Relaxed crystal structures

Pb2IClF2 (P4mm), relaxed in r2SCANh:
{"group": "P4mm", "cell": {"a": 4.158, "c": 8.206}, "sites": [["Pb", "1a", 0, 0, 0], ["Pb", "1b", 0.5, 0.5, 0.3557], ["I", "1a", 0, 0, 0.5589], ["Cl", "1b", 0.5, 0.5, 0.8866], ["F", "2c", 0.5, 0, 0.1858]]}

PbClF (P4/nmm), relaxed in r2SCANh:
{"group": "P4/nmm", "origin": 1, "cell": {"a": 4.102, "c": 7.254}, "sites": [["Pb", "2c", 0, 0.5, 0.204], ["Cl", "2c", 0, 0.5, 0.6506], ["F", "2a", 0, 0, 0]]}

PbF2 (Pnma), relaxed in r2SCANh:
{"group": "Pnma", "cell": {"a": 6.41, "b": 3.88, "c": 7.688}, "sites": [["Pb", "4c", 0.2554, 0.25, 0.1037], ["F", "4c", 0.8595, 0.25, 0.0626], ["F", "4c", 0.4722, 0.25, 0.8497]]}

PbF2 (P-62m), relaxed in r2SCANh:
{"group": "P-62m", "cell": {"a": 6.517, "c": 3.777}, "sites": [["Pb", "1b", 0, 0, 0.5], ["Pb", "2c", "1/3", "2/3", 0], ["F", "3f", 0.2576, 0, 0], ["F", "3g", 0.5868, 0, 0.5]]}

PbF2 (P63/mmc), relaxed in r2SCANh:
{"group": "P6_3/mmc", "cell": {"a": 4.191, "c": 5.838}, "sites": [["Pb", "2c", "1/3", "2/3", 0.25], ["F", "2a", 0, 0, 0], ["F", "2d", "1/3", "2/3", 0.75]]}

PbF2 (P63mc), relaxed in r2SCANh:
{"group": "P6_3mc", "cell": {"a": 4.123, "c": 6.823}, "sites": [["Pb", "2b", "1/3", "2/3", 0], ["F", "2a", 0, 0, 0.1069], ["F", "2b", "1/3", "2/3", 0.3468]]}

PbF2 (P4/nmm), relaxed in r2SCANh:
{"group": "P4/nmm", "origin": 1, "cell": {"a": 3.777, "c": 6.525}, "sites": [["Pb", "2c", 0, 0.5, 0.2426], ["F", "2c", 0, 0.5, 0.65], ["F", "2a", 0, 0, 0]]}

PbF2 (I4/mmm), relaxed in r2SCANh:
{"group": "I4/mmm", "cell": {"a": 3.423, "c": 7.459}, "sites": [["Pb", "2a", 0, 0, 0], ["F", "4e", 0, 0, 0.3391]]}

PbF4 (I4/mmm), relaxed in r2SCANh:
{"group": "I4/mmm", "cell": {"a": 4.275, "c": 7.957}, "sites": [["Pb", "2a", 0, 0, 0], ["F", "4c", 0, 0.5, 0], ["F", "4e", 0, 0, 0.2462]]}
